Relaxed point defects in Al2SnTe (I-42d)

Each is one defect in a periodic cell, named by the atoms that it adds and removes. Nearby atoms may have rearranged, and its site needn't be the most stable one. Unless it was free, the lattice is the bulk crystal's, which may come from another functional.

Sn in place of one Al atom (Al63Sn33Te32, charge +1), relaxed in r2SCAN:
128
Lattice="12.4623 12.4623 0 -12.4623 12.4623 0 0 12.4623 12.5051" pbc="T T T"
Sn -6.232 6.241 0.004
Te -3.114 9.346 0
Te 3.117 9.346 0.002
Sn -6.222 12.472 0.005
Sn 0.005 12.469 0.004
Sn 6.229 12.467 -0.001
Te -3.114 15.575 0.004
Te 3.117 15.575 0.002
Te 9.337 15.582 0.001
Sn 0.002 18.695 0.002
Te -3.122 21.792 -0.001
Te 3.118 21.802 0.002
Al -1.489 4.721 1.525
Al -7.663 10.887 1.544
Al -4.779 7.798 1.562
Al 1.454 7.804 1.569
Al -1.454 10.911 1.558
Al 4.777 10.908 1.561
Sn -11.103 14.034 1.567
Al -4.771 14.024 1.57
Al 1.456 14.023 1.569
Al 7.669 14.024 1.568
Al -1.453 17.136 1.562
Al 4.774 17.14 1.556
Al -7.661 17.16 1.573
Al -4.779 20.246 1.577
Al 1.453 20.245 1.567
Al -1.491 23.325 1.593
Te -3.123 6.241 3.132
Te 3.116 6.234 3.124
Sn -6.227 9.351 3.135
Sn -0.002 9.36 3.126
Sn 6.226 9.351 3.124
Te -3.114 12.462 3.125
Te 3.117 12.459 3.125
Te 9.335 12.452 3.127
Sn -6.232 15.581 3.126
Sn 0.001 15.584 3.125
Sn 6.223 15.588 3.127
Te -3.117 18.687 3.129
Te 3.115 18.692 3.124
Sn 0.003 21.802 3.135
Te 3.154 24.854 3.184
Sn 12.331 15.701 3.263
Al -1.553 7.906 4.691
Al -4.667 10.808 4.69
Al 1.56 10.805 4.688
Al -7.771 14.134 4.707
Al -1.556 14.13 4.686
Al 4.672 14.122 4.687
Al -4.676 17.034 4.692
Al 1.556 17.035 4.686
Al 7.785 17.032 4.686
Al -10.865 17.073 4.735
Al -7.784 20.361 4.698
Al -1.565 20.35 4.694
Al 4.677 20.35 4.687
Al -4.685 23.25 4.701
Al 1.546 23.231 4.722
Al -1.601 26.522 4.742
Te 0.002 12.463 6.249
Sn -3.114 15.583 6.249
Sn 3.12 15.588 6.246
Sn -3.112 9.356 6.256
Sn 3.117 9.356 6.252
Sn 9.342 15.595 6.266
Te -6.231 18.691 6.254
Te 0 18.692 6.252
Te 6.236 18.69 6.252
Sn -3.114 21.812 6.256
Sn 3.135 21.803 6.266
Te -6.23 24.922 6.252
Te 0.001 24.906 6.27
Te 6.235 24.921 6.256
Sn 3.125 28.035 6.269
Te -0.001 31.162 6.264
Al -1.654 10.911 7.813
Al -4.573 14.029 7.807
Al 1.663 14.023 7.795
Al -7.887 17.142 7.826
Al -1.669 17.145 7.81
Al 4.573 17.136 7.813
Al -10.789 20.254 7.813
Al -4.572 20.253 7.812
Al 1.653 20.256 7.811
Al 7.897 20.254 7.811
Al -7.886 23.363 7.817
Al -1.673 23.357 7.836
Al 4.576 23.37 7.827
Al -4.571 26.476 7.816
Al 1.66 26.484 7.827
Al -1.652 29.596 7.832
Sn -3.126 12.463 9.366
Sn 3.121 12.48 9.362
Te 0.006 15.584 9.366
Te 6.238 15.578 9.373
Sn -9.349 18.698 9.383
Sn -3.118 18.702 9.377
Sn 3.131 18.717 9.363
Sn 9.344 18.698 9.378
Te -12.461 21.801 9.373
Te -6.231 21.808 9.379
Te 0 21.804 9.384
Te 6.24 21.808 9.383
Sn -3.118 24.932 9.387
Sn 3.116 24.928 9.383
Te 0.003 28.035 9.389
Te 6.231 28.038 9.38
Al -1.599 13.977 10.894
Al -4.684 17.256 10.933
Al 1.553 17.275 10.907
Al -7.785 20.148 10.938
Al -1.564 20.152 10.939
Al 4.677 20.157 10.945
Al -10.861 23.436 10.9
Al -4.673 23.47 10.944
Al 1.558 23.474 10.946
Al 7.789 23.476 10.946
Al -7.762 26.365 10.919
Al -1.557 26.378 10.949
Al 4.671 26.383 10.944
Al -4.666 29.7 10.945
Al 1.562 29.704 10.947
Al -1.554 32.602 10.942
Te 3.171 15.636 12.433
Sn 12.345 24.817 12.38
Sn 0.014 18.712 12.498
Sn 6.242 18.706 12.498

Sn in place of one Te atom (Al64Sn33Te31, charge -2), relaxed in r2SCAN:
128
Lattice="12.4623 12.4623 0 -12.4623 12.4623 0 0 12.4623 12.5051" pbc="T T T"
Sn -6.228 6.24 0
Sn 6.233 6.23 -0.001
Sn -6.235 12.462 0.004
Sn 6.239 12.468 0.006
Te -9.351 15.571 0.007
Te 9.347 15.575 0.004
Te -3.112 21.803 0.002
Te 3.115 21.807 0.008
Sn 0.001 24.932 0.032
Al -1.444 10.908 1.543
Al -1.431 4.678 1.56
Al -4.773 7.797 1.569
Al 1.462 7.782 1.566
Al -7.696 10.933 1.574
Al 4.78 10.897 1.554
Al -11.018 14.031 1.618
Al -4.785 14.026 1.563
Al 1.444 14.016 1.552
Al 7.693 14.004 1.578
Al -7.685 17.134 1.561
Al -1.461 17.137 1.553
Al 4.773 17.135 1.558
Al -4.78 20.248 1.565
Al 1.431 20.248 1.569
Al -1.446 23.355 1.6
Te -3.116 6.228 3.123
Sn -0.003 9.348 3.121
Sn 6.229 9.35 3.128
Sn -6.24 9.353 3.123
Te -3.114 12.458 3.123
Te 3.113 12.459 3.122
Te 9.334 12.462 3.115
Sn -6.241 15.575 3.133
Sn 0 15.585 3.121
Sn 6.233 15.586 3.122
Te -9.353 18.677 3.133
Te -3.117 18.689 3.123
Te 3.116 18.688 3.124
Te 3.113 24.903 3.131
Sn 12.402 15.577 3.157
Sn 0.047 21.818 3.152
Al -1.553 7.887 4.694
Al -4.682 10.803 4.691
Al 1.559 10.795 4.687
Al -7.823 14.131 4.688
Al -1.56 14.131 4.686
Al 4.68 14.126 4.689
Al -10.905 16.984 4.7
Al -4.678 17.033 4.682
Al 1.553 17.039 4.693
Al 7.784 17.036 4.704
Al -7.792 20.35 4.683
Al -1.566 20.396 4.691
Al 4.676 20.356 4.704
Al -4.653 23.253 4.684
Al 1.482 23.351 4.782
Al -1.497 26.486 4.77
Te 6.235 12.46 6.247
Sn 9.363 15.586 6.206
Te -6.231 18.691 6.247
Sn 3.108 21.815 6.214
Sn -3.115 9.349 6.251
Te 0.001 12.459 6.254
Sn -3.118 15.584 6.255
Sn 3.119 15.585 6.252
Te -0.002 18.695 6.255
Te 6.233 18.691 6.259
Sn -9.343 21.812 6.256
Sn -3.115 21.827 6.291
Sn -0.004 24.93 6.251
Te 6.22 24.917 6.251
Sn 3.117 28.032 6.301
Te 0 31.144 6.257
Al -1.561 23.431 7.727
Al 1.568 26.409 7.727
Al -1.664 10.9 7.825
Al -4.578 14.014 7.805
Al 1.668 14.023 7.817
Al -7.889 17.14 7.806
Al -1.661 17.143 7.818
Al 4.577 17.133 7.828
Al -10.801 20.243 7.811
Al 7.894 20.249 7.819
Al -4.569 20.251 7.794
Al 1.672 20.277 7.814
Al -7.885 23.37 7.818
Al 4.53 23.36 7.819
Al -4.521 26.485 7.801
Al -1.667 29.567 7.822
Sn -3.106 24.873 9.344
Sn -3.12 12.468 9.382
Te -6.227 15.575 9.383
Te -0.001 15.572 9.383
Sn -3.117 18.706 9.38
Sn 3.112 18.698 9.373
Sn 9.349 18.689 9.374
Te -6.23 21.803 9.382
Te -0.004 21.801 9.383
Te 6.231 21.804 9.38
Sn -9.345 24.928 9.384
Sn 3.113 24.982 9.354
Te -6.221 28.027 9.372
Te 0.015 28.038 9.379
Sn 3.115 31.156 9.383
Te 0.003 34.266 9.386
Al -4.668 17.24 10.941
Al 1.565 17.245 10.949
Al 4.674 20.143 10.941
Al -7.794 20.155 10.942
Al -1.536 20.158 10.927
Al -4.673 23.498 10.938
Al 1.573 23.479 10.898
Al 7.787 23.465 10.946
Al -7.784 26.387 10.946
Al -1.567 26.366 10.895
Al 4.679 26.359 10.943
Al -4.673 29.699 10.94
Al 1.537 29.692 10.928
Al -1.564 32.601 10.946
Al -1.555 13.906 10.956
Al -10.908 23.484 10.96
Sn -0.002 18.705 12.5
Te -3.115 21.806 12.498
Te 3.116 21.805 12.502
Sn 0.004 24.928 12.475
Te -3.113 28.028 12.499
Te 3.116 28.036 12.5
Sn 0.006 31.153 12.5
